Relaxed structures from a DFT study of In(NMe2)3 adsorbed on hydroxylated bixbyite In2O3(111), with 3.4 bridging OH per nm²

They can include metastable forms and reference structures, such as a clean host or a free molecule. Learned potentials proposed many of the starting structures, and made any amorphous part.

A slab (C6H30In49N3O78), relaxed in r2SCAN+rVV10 with the first 49 atoms held:
166
Lattice="14.3236 0 0 -7.1618 12.4046 0 0 0 35" pbc="T T F"
H 4.276 0.312 5.001
H 11.913 3.546 5
H 5.291 8.563 5
H 0.086 6.326 5.257
H -1.729 9.163 5.256
H 1.632 9.319 5.257
O 4.125 0.157 5.938
O 12.12 3.493 5.937
O 5.232 8.755 5.94
O -0.043 6.332 6.211
O 1.694 9.202 6.211
O -1.659 9.272 6.21
O 3.449 5.996 6.622
O -3.696 6.417 6.621
O 0.241 12.394 6.621
O 8.838 3.029 6.812
O 5.363 3.233 6.812
O 7.277 6.14 6.812
O 10.528 0.131 6.859
O 2.008 3.218 6.858
O 8.942 9.053 6.859
In -1.904 5.331 7.169
In 3.492 8.091 7.17
In -1.595 11.385 7.169
In 3.666 1.933 7.328
In 7.031 1.986 7.265
In 10.812 2.209 7.328
In 9.084 5.096 7.264
In 5.364 5.319 7.264
In 7 8.26 7.328
In -0.003 8.269 7.389
In 1.7 5.216 7.525
In -3.497 8.32 7.525
In 1.79 11.269 7.525
In 0.347 2.245 7.673
In -5.394 10.978 7.673
In 5.04 11.583 7.672
O 1.87 0.644 7.817
O 12.826 1.298 7.816
O 6.782 10.46 7.818
O -0.257 4.351 8.133
O 3.517 10.007 8.134
O -3.268 10.448 8.133
O 5.279 0.783 8.196
O 11.002 4.181 8.196
O 5.197 7.437 8.195
O -1.653 7.294 8.305
O 1.667 7.327 8.305
O -0.021 10.185 8.306
O 7.323 2.244 9.336
O 5.486 4.965 9.34
O 8.742 5.221 9.354
O 10.529 1.834 9.531
O 3.485 2.378 9.508
O 7.474 8.212 9.55
O 1.965 4.908 9.679
O -3.908 8.259 9.696
O 1.939 11.635 9.71
O 0.296 2.023 9.832
O -5.567 11.155 9.828
O 5.255 11.631 9.828
In 12.534 1.328 10.101
In 2.067 0.888 10.15
In 5.433 1.312 10.198
In 10.478 4.028 10.22
In 5.592 7.073 10.202
In 6.893 10.19 10.167
In 0.027 4.156 10.264
In 3.562 10.322 10.302
In -3.566 10.354 10.276
In 7.19 4.139 10.389
In 8.752 1.182 10.511
In 3.835 4.235 10.468
In 1.799 6.943 10.463
In -2.066 7.377 10.465
In 0.221 10.453 10.489
In 8.931 6.998 10.552
O -0.291 6.26 10.768
O 1.876 9.032 10.796
O -1.647 9.487 10.845
O 3.915 0.026 10.909
O -1.908 3.376 10.864
O 5.201 9.033 10.938
O 6.874 0.038 11.136
O 3.786 6.431 11.136
O 10.841 5.902 11.178
O 5.6 3.073 11.372
O 8.877 3.276 11.428
O 7.055 6.075 11.397
O 12.619 0.871 12.236
O 1.637 1.005 12.278
O -3.987 10.305 12.341
O 7.159 10.506 12.318
O 0.336 3.98 12.399
O 3.33 4.083 12.48
O 3.616 10.651 12.454
O 9.1 0.837 12.56
O 9.141 7.513 12.629
O 1.5 6.992 12.805
O 0.267 10.143 12.827
In -1.538 2.934 12.93
In -0.314 5.994 12.938
O -1.864 7.511 12.877
In 2.075 9.135 12.993
In 5.36 9.407 13.095
In -1.988 9.608 13.082
In -3.692 12.382 13.065
In -0.004 0.028 13.215
In 3.496 6.075 13.325
In 0.089 12.314 13.316
In 10.844 0.135 13.436
In 5.188 3.164 13.442
In 10.702 6.264 13.388
In 1.877 2.936 13.48
In 7.294 6.305 13.468
In 8.766 9.4 13.455
In 8.83 2.858 13.56
O -1.944 4.833 13.779
O 8.935 5 13.808
O 3.772 8.166 13.785
O -1.867 11.58 13.793
O 6.904 1.996 13.866
O 5.476 5.245 13.898
O 11.002 2.328 13.981
O 6.943 8.328 14.037
O 3.634 1.846 14.06
O 0.002 1.975 14.332
O -5.533 11.498 14.401
O 5.44 11.496 14.404
O -3.682 9.057 14.632
O 1.981 11.65 14.614
O 2.116 4.818 14.688
H -0.505 2.3 15.177
H -5.482 11.67 15.347
H -3.593 9.634 15.397
H 5.507 11.408 15.36
In 11.137 3.897 15.534
H 2.288 4.768 15.632
H 1.943 11.595 15.572
N -3.412 6.098 15.694
H -1.321 6.378 15.662
N 9.14 2.998 15.911
H 7.776 4.601 15.916
H 8.847 6.224 16.061
H -2.259 7.816 16.098
H 10.06 1.127 16.201
C -2.194 6.729 16.212
H -0.183 4.674 16.331
N -1.41 2.97 16.384
H 9.759 7.692 16.441
H 8.322 1.157 16.539
H 7.119 3.065 16.476
C 8.006 3.713 16.497
C 9.78 6.597 16.474
C 9.257 1.728 16.624
H 12.049 1.087 16.734
C -0.436 3.857 17.008
C 12.698 1.808 17.236
H 0.493 3.305 17.218
H -2.04 6.504 17.276
H -0.667 1.308 17.442
H 8.186 4.003 17.541
H 9.839 6.289 17.528
H 9.457 1.872 17.697
H -0.775 4.285 17.964
H 12.247 2.047 18.212

A slab (C6H30In49N3O78), relaxed in r2SCAN+rVV10 with the first 49 atoms held:
166
Lattice="14.3236 0 0 -7.1618 12.4046 0 0 0 35" pbc="T T F"
H 4.276 0.312 5.001
H 11.913 3.546 5
H 5.291 8.563 5
H 0.086 6.326 5.257
H -1.729 9.163 5.256
H 1.632 9.319 5.257
O 4.125 0.157 5.938
O 12.12 3.493 5.937
O 5.232 8.755 5.94
O -0.043 6.332 6.211
O 1.694 9.202 6.211
O -1.659 9.272 6.21
O 3.449 5.996 6.622
O -3.696 6.417 6.621
O 0.241 12.394 6.621
O 8.838 3.029 6.812
O 5.363 3.233 6.812
O 7.277 6.14 6.812
O 10.528 0.131 6.859
O 2.008 3.218 6.858
O 8.942 9.053 6.859
In -1.904 5.331 7.169
In 3.492 8.091 7.17
In -1.595 11.385 7.169
In 3.666 1.933 7.328
In 7.031 1.986 7.265
In 10.812 2.209 7.328
In 9.084 5.096 7.264
In 5.364 5.319 7.264
In 7 8.26 7.328
In -0.003 8.269 7.389
In 1.7 5.216 7.525
In -3.497 8.32 7.525
In 1.79 11.269 7.525
In 0.347 2.245 7.673
In -5.394 10.978 7.673
In 5.04 11.583 7.672
O 1.87 0.644 7.817
O 12.826 1.298 7.816
O 6.782 10.46 7.818
O -0.257 4.351 8.133
O 3.517 10.007 8.134
O -3.268 10.448 8.133
O 5.279 0.783 8.196
O 11.002 4.181 8.196
O 5.197 7.437 8.195
O -1.653 7.294 8.305
O 1.667 7.327 8.305
O -0.021 10.185 8.306
O 7.321 2.257 9.32
O 5.455 4.937 9.321
O 8.719 5.212 9.323
O 10.558 1.84 9.514
O 3.477 2.341 9.514
O 7.442 8.226 9.51
O 1.908 4.892 9.704
O -3.896 8.29 9.688
O 1.958 11.628 9.682
O 5.261 11.65 9.845
O 0.293 2.04 9.854
O -5.549 11.121 9.854
In 2.049 0.868 10.15
In 5.415 1.275 10.201
In 12.546 1.345 10.16
In 10.505 4.037 10.194
In 5.557 7.074 10.199
In 6.883 10.192 10.16
In 3.567 10.335 10.309
In 8.763 1.185 10.423
In 7.162 4.132 10.369
In -0.018 4.17 10.359
In 3.811 4.218 10.431
In 8.889 7.002 10.419
In -2.038 7.387 10.422
In -3.558 10.315 10.359
In 1.761 6.92 10.488
In 0.246 10.46 10.48
O 1.879 9.025 10.77
O -1.935 3.379 10.944
O -0.333 6.272 10.905
O 5.192 9.042 10.94
O -1.607 9.451 10.92
O -3.278 12.372 10.916
O 6.896 0.039 11.076
O 10.853 5.953 11.075
O 3.772 6.416 11.102
O 5.61 3.025 11.369
O 8.902 3.345 11.37
O 6.991 6.039 11.363
O 12.645 0.934 12.307
O 1.643 0.982 12.299
O 7.18 10.483 12.301
O 9.154 0.858 12.422
O 3.321 4.048 12.414
O 9.019 7.502 12.417
O 3.602 10.66 12.483
O 0.246 3.964 12.561
O -3.864 10.211 12.572
O 1.555 6.957 12.763
O 0.396 10.226 12.842
In 2.123 9.068 12.943
In -1.713 3.026 13.108
In 5.362 9.42 13.104
In -3.693 12.387 13.078
In -0.313 6.028 13.195
In 10.548 6.225 13.202
In -1.739 9.759 13.182
In 7.155 12.403 13.215
In 7.364 0.051 13.278
In 3.519 6.041 13.29
O -1.902 7.623 13.27
In 8.969 2.937 13.439
In 5.228 3.143 13.435
In 7.238 6.286 13.437
In 8.736 9.297 13.437
In 10.834 0.165 13.46
In 1.895 2.938 13.46
O -1.76 11.833 13.608
O -2.157 4.986 13.708
O 3.814 8.138 13.77
O 7.067 2.143 13.889
O 8.884 5.026 13.869
O 5.458 5.216 13.881
O 6.922 8.298 14.033
O 3.653 1.856 14.067
O 10.878 2.239 14.063
O 0.023 1.921 14.409
O -5.555 11.397 14.41
O 5.459 11.442 14.394
O 1.949 11.961 14.712
O 2.395 4.694 14.757
O -4.245 7.891 14.79
H 1.111 8.04 15.309
H 5.519 11.315 15.347
H -0.109 1.923 15.363
N -0.194 6.386 15.427
H -5.492 11.527 15.362
H 2.934 4.458 15.519
In -2.081 7.525 15.539
N -1.749 9.648 15.539
H 0.361 9.908 15.513
H 1.896 12.305 15.609
H 9.727 7.622 15.657
H -1.202 4.6 15.889
H 1.85 6.569 15.938
C 0.935 7.166 15.938
H -3.815 9.929 15.867
H -2.835 11.423 15.883
H -0.566 11.333 15.954
C -0.516 10.242 16.061
H 0.559 4.571 16.201
H 10.259 5.154 16.162
C -2.864 10.364 16.169
C -0.351 5.179 16.252
H 0.753 7.523 16.962
H -0.374 10.021 17.128
C 10.607 5.444 17.158
N -3.212 6.804 17.165
H -0.535 5.437 17.303
H -2.8 10.312 17.265
H 11.349 4.694 17.483
H 9.75 5.356 17.845
C -2.733 7.165 18.483
H -2.343 8.188 18.492
H -1.937 6.501 18.867
H -3.552 7.122 19.218

A slab (C6H30In49N3O78), relaxed in r2SCAN+rVV10 with the first 49 atoms held:
166
Lattice="14.3236 0 0 -7.1618 12.4046 0 0 0 35" pbc="T T F"
H 4.276 0.312 5.001
H 11.913 3.546 5
H 5.291 8.563 5
H 0.086 6.326 5.257
H -1.729 9.163 5.256
H 1.632 9.319 5.257
O 4.125 0.157 5.938
O 12.12 3.493 5.937
O 5.232 8.755 5.94
O -0.043 6.332 6.211
O 1.694 9.202 6.211
O -1.659 9.272 6.21
O 3.449 5.996 6.622
O -3.696 6.417 6.621
O 0.241 12.394 6.621
O 8.838 3.029 6.812
O 5.363 3.233 6.812
O 7.277 6.14 6.812
O 10.528 0.131 6.859
O 2.008 3.218 6.858
O 8.942 9.053 6.859
In -1.904 5.331 7.169
In 3.492 8.091 7.17
In -1.595 11.385 7.169
In 3.666 1.933 7.328
In 7.031 1.986 7.265
In 10.812 2.209 7.328
In 9.084 5.096 7.264
In 5.364 5.319 7.264
In 7 8.26 7.328
In -0.003 8.269 7.389
In 1.7 5.216 7.525
In -3.497 8.32 7.525
In 1.79 11.269 7.525
In 0.347 2.245 7.673
In -5.394 10.978 7.673
In 5.04 11.583 7.672
O 1.87 0.644 7.817
O 12.826 1.298 7.816
O 6.782 10.46 7.818
O -0.257 4.351 8.133
O 3.517 10.007 8.134
O -3.268 10.448 8.133
O 5.279 0.783 8.196
O 11.002 4.181 8.196
O 5.197 7.437 8.195
O -1.653 7.294 8.305
O 1.667 7.327 8.305
O -0.021 10.185 8.306
O 7.325 2.237 9.341
O 5.441 4.942 9.332
O 8.724 5.189 9.338
O 10.536 1.853 9.541
O 3.48 2.342 9.518
O 7.439 8.223 9.513
O 1.947 4.893 9.683
O -3.905 8.274 9.677
O 1.961 11.656 9.706
O 0.291 2.026 9.847
O -5.556 11.128 9.845
O 5.26 11.636 9.831
In 12.532 1.335 10.134
In 2.067 0.866 10.16
In 5.426 1.28 10.206
In 10.489 4.038 10.23
In 5.551 7.063 10.204
In 6.889 10.19 10.185
In 0.008 4.157 10.287
In -3.579 10.326 10.312
In 3.576 10.329 10.306
In 7.155 4.122 10.384
In 8.888 6.991 10.429
In -2.054 7.391 10.425
In 8.765 1.206 10.521
In 3.807 4.206 10.482
In 1.787 6.931 10.462
In 0.268 10.483 10.459
O -0.297 6.273 10.772
O 1.891 9.025 10.776
O -1.602 9.506 10.785
O -1.916 3.383 10.925
O -3.233 12.367 10.934
O 5.199 9.03 10.95
O 10.855 5.941 11.13
O 3.757 6.411 11.149
O 6.901 0.052 11.151
O 5.572 3.044 11.371
O 8.872 3.326 11.446
O 6.992 6.03 11.365
O 1.685 0.943 12.264
O 12.581 0.874 12.255
O 7.155 10.53 12.337
O 0.29 4.051 12.448
O 8.982 7.563 12.401
O 3.28 4.043 12.489
O -3.874 10.188 12.481
O 3.603 10.656 12.468
O 9.141 0.9 12.563
O 1.478 6.995 12.821
O 0.347 10.191 12.797
O -1.846 7.588 12.854
In -1.526 2.953 13.017
In -0.358 6.03 12.955
In 2.106 9.1 12.965
In -1.782 9.675 12.964
In 5.354 9.421 13.11
In -3.678 12.339 13.104
In 0.006 0.068 13.253
In 3.476 6.043 13.339
In -3.7 6.462 13.266
In 0.143 12.385 13.337
In 10.859 0.156 13.45
In 5.165 3.148 13.442
In 7.275 6.314 13.425
In 1.829 2.893 13.52
In 8.722 9.342 13.461
In 8.869 2.946 13.571
O 9.027 5.134 13.83
O 3.78 8.143 13.78
O -1.8 11.588 13.797
O 6.942 2.061 13.866
O -2.078 4.964 13.855
O 5.471 5.226 13.877
O 6.899 8.308 14.047
O 3.64 1.816 14.074
O 11.015 2.376 14.068
O 0.006 1.966 14.273
O -5.484 11.413 14.403
O 5.425 11.479 14.421
O 1.961 11.773 14.649
O 2.15 4.806 14.727
O -4.127 8.178 14.658
H 5.487 11.371 15.376
H -5.389 11.535 15.354
H -4.27 7.829 15.546
In 11.105 4.051 15.557
H -1.585 6.774 15.589
H 1.899 11.7 15.605
H -0.895 2.466 15.651
H 2.403 4.745 15.653
N 9.099 3.216 15.902
H 7.059 3.749 16.092
H 8.199 5.112 16.098
H 9.798 1.264 16.23
C 8.047 4.088 16.432
H -0.134 4.532 16.417
H 8.058 1.471 16.478
N -1.417 2.874 16.463
C 9.04 1.945 16.616
C -2.018 6.764 16.591
N -3.135 5.847 16.661
H 11.912 1.057 16.772
H -2.339 7.795 16.81
C -0.483 3.788 17.133
C 12.523 1.762 17.336
H -1.213 6.532 17.311
H 0.384 3.241 17.522
H 8.035 4.073 17.531
H 13.407 1.24 17.721
H 9.198 2.074 17.698
H -0.981 4.298 17.958
C 10.656 5.82 18.005
H 9.844 5.096 18.094
H 11.939 2.125 18.185
H 10.251 6.803 18.3
H -2.907 5.564 18.768

A slab (C6H30In49N3O78), relaxed in r2SCAN+rVV10 with the first 49 atoms held:
166
Lattice="14.3236 0 0 -7.1618 12.4046 0 0 0 35" pbc="T T F"
H 4.276 0.312 5.001
H 11.913 3.546 5
H 5.291 8.563 5
H 0.086 6.326 5.257
H -1.729 9.163 5.256
H 1.632 9.319 5.257
O 4.125 0.157 5.938
O 12.12 3.493 5.937
O 5.232 8.755 5.94
O -0.043 6.332 6.211
O 1.694 9.202 6.211
O -1.659 9.272 6.21
O 3.449 5.996 6.622
O -3.696 6.417 6.621
O 0.241 12.394 6.621
O 8.838 3.029 6.812
O 5.363 3.233 6.812
O 7.277 6.14 6.812
O 10.528 0.131 6.859
O 2.008 3.218 6.858
O 8.942 9.053 6.859
In -1.904 5.331 7.169
In 3.492 8.091 7.17
In -1.595 11.385 7.169
In 3.666 1.933 7.328
In 7.031 1.986 7.265
In 10.812 2.209 7.328
In 9.084 5.096 7.264
In 5.364 5.319 7.264
In 7 8.26 7.328
In -0.003 8.269 7.389
In 1.7 5.216 7.525
In -3.497 8.32 7.525
In 1.79 11.269 7.525
In 0.347 2.245 7.673
In -5.394 10.978 7.673
In 5.04 11.583 7.672
O 1.87 0.644 7.817
O 12.826 1.298 7.816
O 6.782 10.46 7.818
O -0.257 4.351 8.133
O 3.517 10.007 8.134
O -3.268 10.448 8.133
O 5.279 0.783 8.196
O 11.002 4.181 8.196
O 5.197 7.437 8.195
O -1.653 7.294 8.305
O 1.667 7.327 8.305
O -0.021 10.185 8.306
O 7.318 2.242 9.333
O 5.463 4.961 9.338
O 8.719 5.225 9.34
O 10.55 1.843 9.518
O 3.478 2.332 9.514
O 7.446 8.198 9.541
O 1.944 4.886 9.677
O -3.917 8.276 9.705
O 1.946 11.646 9.683
O 0.298 2.029 9.845
O -5.549 11.143 9.832
O 5.257 11.645 9.846
In 6.897 10.187 10.134
In 2.049 0.872 10.185
In 5.426 1.277 10.205
In 12.535 1.358 10.16
In 10.497 4.059 10.205
In 5.577 7.065 10.229
In 0.003 4.142 10.312
In -3.576 10.338 10.306
In 3.553 10.335 10.286
In 7.172 4.136 10.384
In 3.821 4.203 10.43
In 1.783 6.931 10.425
In 8.773 1.195 10.482
In 8.893 6.988 10.52
In -2.056 7.396 10.458
In 0.261 10.488 10.462
O -0.274 6.264 10.785
O 1.873 9.012 10.771
O -1.605 9.531 10.776
O -1.937 3.422 10.934
O 5.185 9.055 10.924
O -3.263 12.393 10.95
O 6.888 0.05 11.149
O 3.746 6.43 11.131
O 10.824 5.951 11.151
O 5.601 3.041 11.365
O 8.897 3.305 11.371
O 7.002 6.021 11.445
O 1.622 0.932 12.337
O 12.659 0.988 12.264
O 7.271 10.459 12.255
O 3.279 3.998 12.402
O 3.504 10.633 12.447
O 9.177 0.82 12.49
O 0.271 3.956 12.48
O -3.873 10.197 12.468
O 8.97 7.467 12.562
O -1.842 7.611 12.797
O 0.36 10.188 12.821
O 1.508 7.013 12.853
In -0.33 6.024 12.964
In 2.114 9.081 12.953
In 5.363 9.607 13.016
In -1.777 9.679 12.965
In -1.69 3.05 13.103
In -3.679 12.331 13.111
In 3.408 5.97 13.268
In -3.639 6.337 13.336
In 0.185 12.394 13.339
In 7.094 12.376 13.254
In 9.01 2.9 13.442
In 5.213 3.144 13.425
In 8.755 9.326 13.449
In 10.899 0.138 13.52
In 1.867 2.882 13.46
In 7.333 6.209 13.569
O -1.979 5.053 13.796
O 5.358 5.253 13.832
O -1.785 11.607 13.78
O 7.057 2.126 13.877
O 9.064 4.982 13.866
O 3.898 8.125 13.852
O 3.674 1.822 14.047
O 10.926 2.244 14.074
O 6.753 8.35 14.069
O 5.45 11.426 14.274
O 0.014 1.949 14.403
O -5.497 11.364 14.421
O -4.019 8.217 14.649
O 2.13 4.742 14.656
O 1.92 11.863 14.727
H -0.139 1.971 15.354
H -5.434 11.472 15.376
H 2.507 4.797 15.543
In 5.257 7.586 15.554
H 2.092 7.71 15.585
H -3.929 8.198 15.605
H 5.458 10.392 15.65
H 1.846 12.113 15.653
N 6.988 6.271 15.902
H 7.569 4.246 16.095
H 5.815 4.53 16.089
H 8.319 7.861 16.23
C 6.771 4.922 16.43
H 3.294 10.015 16.433
H 9.018 6.254 16.478
N 5.372 9.735 16.462
N 3.642 6.757 16.633
C 8.115 6.863 16.616
C 2.299 7.293 16.572
H 1.551 6.504 16.75
H 7.445 9.792 16.752
C 4.119 10.084 17.143
H 2.106 8.079 17.325
C 6.534 9.963 17.325
H 6.782 4.919 17.529
H 4.161 11.107 17.534
H 7.923 6.933 17.698
H 6.542 10.99 17.71
H 4.935 5.886 18.047
C 3.912 6.256 17.963
H 3.933 9.394 17.967
H 3.24 5.422 18.224
H 6.522 9.276 18.174
H 3.767 7.021 18.751

A slab (C6H30In49N3O78), relaxed in r2SCAN+rVV10 with the first 49 atoms held:
166
Lattice="14.3236 0 0 -7.1618 12.4046 0 0 0 35" pbc="T T F"
H 4.276 0.312 5.001
H 11.913 3.546 5
H 5.291 8.563 5
H 0.086 6.326 5.257
H -1.729 9.163 5.256
H 1.632 9.319 5.257
O 4.125 0.157 5.938
O 12.12 3.493 5.937
O 5.232 8.755 5.94
O -0.043 6.332 6.211
O 1.694 9.202 6.211
O -1.659 9.272 6.21
O 3.449 5.996 6.622
O -3.696 6.417 6.621
O 0.241 12.394 6.621
O 8.838 3.029 6.812
O 5.363 3.233 6.812
O 7.277 6.14 6.812
O 10.528 0.131 6.859
O 2.008 3.218 6.858
O 8.942 9.053 6.859
In -1.904 5.331 7.169
In 3.492 8.091 7.17
In -1.595 11.385 7.169
In 3.666 1.933 7.328
In 7.031 1.986 7.265
In 10.812 2.209 7.328
In 9.084 5.096 7.264
In 5.364 5.319 7.264
In 7 8.26 7.328
In -0.003 8.269 7.389
In 1.7 5.216 7.525
In -3.497 8.32 7.525
In 1.79 11.269 7.525
In 0.347 2.245 7.673
In -5.394 10.978 7.673
In 5.04 11.583 7.672
O 1.87 0.644 7.817
O 12.826 1.298 7.816
O 6.782 10.46 7.818
O -0.257 4.351 8.133
O 3.517 10.007 8.134
O -3.268 10.448 8.133
O 5.279 0.783 8.196
O 11.002 4.181 8.196
O 5.197 7.437 8.195
O -1.653 7.294 8.305
O 1.667 7.327 8.305
O -0.021 10.185 8.306
O 7.323 2.24 9.328
O 5.457 4.937 9.323
O 8.729 5.197 9.337
O 10.552 1.835 9.549
O 3.463 2.346 9.527
O 7.46 8.207 9.52
O 1.938 4.899 9.688
O -3.899 8.275 9.692
O 1.952 11.648 9.698
O 0.302 2.035 9.842
O -5.553 11.14 9.838
O 5.255 11.649 9.848
In 12.558 1.348 10.149
In 6.895 10.19 10.147
In 2.037 0.868 10.19
In 5.38 1.309 10.184
In 10.505 4.035 10.21
In 5.574 7.072 10.202
In 0.01 4.159 10.309
In -3.577 10.335 10.308
In 3.551 10.316 10.324
In 7.163 4.121 10.359
In 3.812 4.227 10.448
In 8.761 1.186 10.499
In 1.795 6.957 10.47
In 8.914 6.98 10.459
In -2.049 7.393 10.46
In 0.282 10.466 10.467
O -0.273 6.27 10.794
O 1.874 9.027 10.841
O -1.603 9.535 10.771
O -1.914 3.394 10.928
O 5.208 9.053 10.91
O -3.281 12.393 10.957
O 6.842 0.062 11.061
O 10.857 5.916 11.134
O 3.771 6.411 11.101
O 5.598 3.041 11.379
O 8.885 3.28 11.379
O 6.998 6.021 11.371
O 1.593 0.943 12.341
O 12.71 0.954 12.284
O 7.252 10.454 12.288
O 0.285 3.965 12.489
O 3.317 4.067 12.452
O 9.04 7.456 12.466
O -3.88 10.183 12.477
O 3.547 10.668 12.465
O 9.061 0.767 12.578
O -1.85 7.634 12.804
O 0.34 10.305 12.809
O 1.522 7.011 12.862
In -0.312 6.065 12.975
In 5.413 9.46 13.046
In -1.772 9.697 12.95
In -1.653 3.095 13.086
In 2.115 9.13 13.139
In -3.747 12.334 13.11
In 7.13 0.078 13.178
In 10.962 0.207 13.342
In 3.527 6.051 13.289
In -3.649 6.33 13.328
In 7.108 12.33 13.311
In 5.193 3.173 13.447
In 7.295 6.26 13.438
In 1.878 2.918 13.466
In 8.949 2.94 13.455
In 8.778 9.269 13.459
O 3.949 8.091 13.669
O -1.964 5.087 13.796
O -1.863 11.626 13.788
O 7.013 2.122 13.886
O 10.911 2.339 13.914
O 8.965 5.03 13.896
O 5.48 5.22 13.909
O 3.653 1.833 14.037
O 6.947 8.264 14.053
O 0.002 1.925 14.417
O 5.422 11.271 14.378
O -5.48 11.377 14.427
O 2.197 4.76 14.7
O -4.082 8.113 14.699
O 2.871 12.316 15.247
H -0.16 1.961 15.367
N 2.134 9.476 15.438
H -5.378 11.49 15.378
H 2.385 4.7 15.641
H -4.183 7.981 15.645
H 5.965 8.486 15.558
H 0.031 9.69 15.603
H 0.941 11.22 15.564
H 10.239 0.717 15.734
H 2.946 7.554 15.699
H 1.18 7.601 15.769
C 0.949 10.197 15.93
In 4.031 10.579 15.943
C 2.098 8.137 16.048
H 7.076 10.458 16.158
N 5.654 8.951 16.43
C 6.823 9.707 16.906
H 4.546 7.255 16.997
H 0.927 10.235 17.027
H 2.12 8.194 17.146
H 7.679 9.037 17.053
H 13.071 0.171 17.268
C 5.276 7.938 17.422
H 11.558 1.065 17.511
H 6.151 7.358 17.735
H 6.569 10.199 17.845
C 12.167 0.217 17.887
N 4.323 11.345 17.89
H 4.853 8.432 18.299
H 2.383 12.165 18.345
C 3.127 11.428 18.704
H 2.628 10.456 18.755
H 12.476 0.496 18.907
H 3.382 11.718 19.735
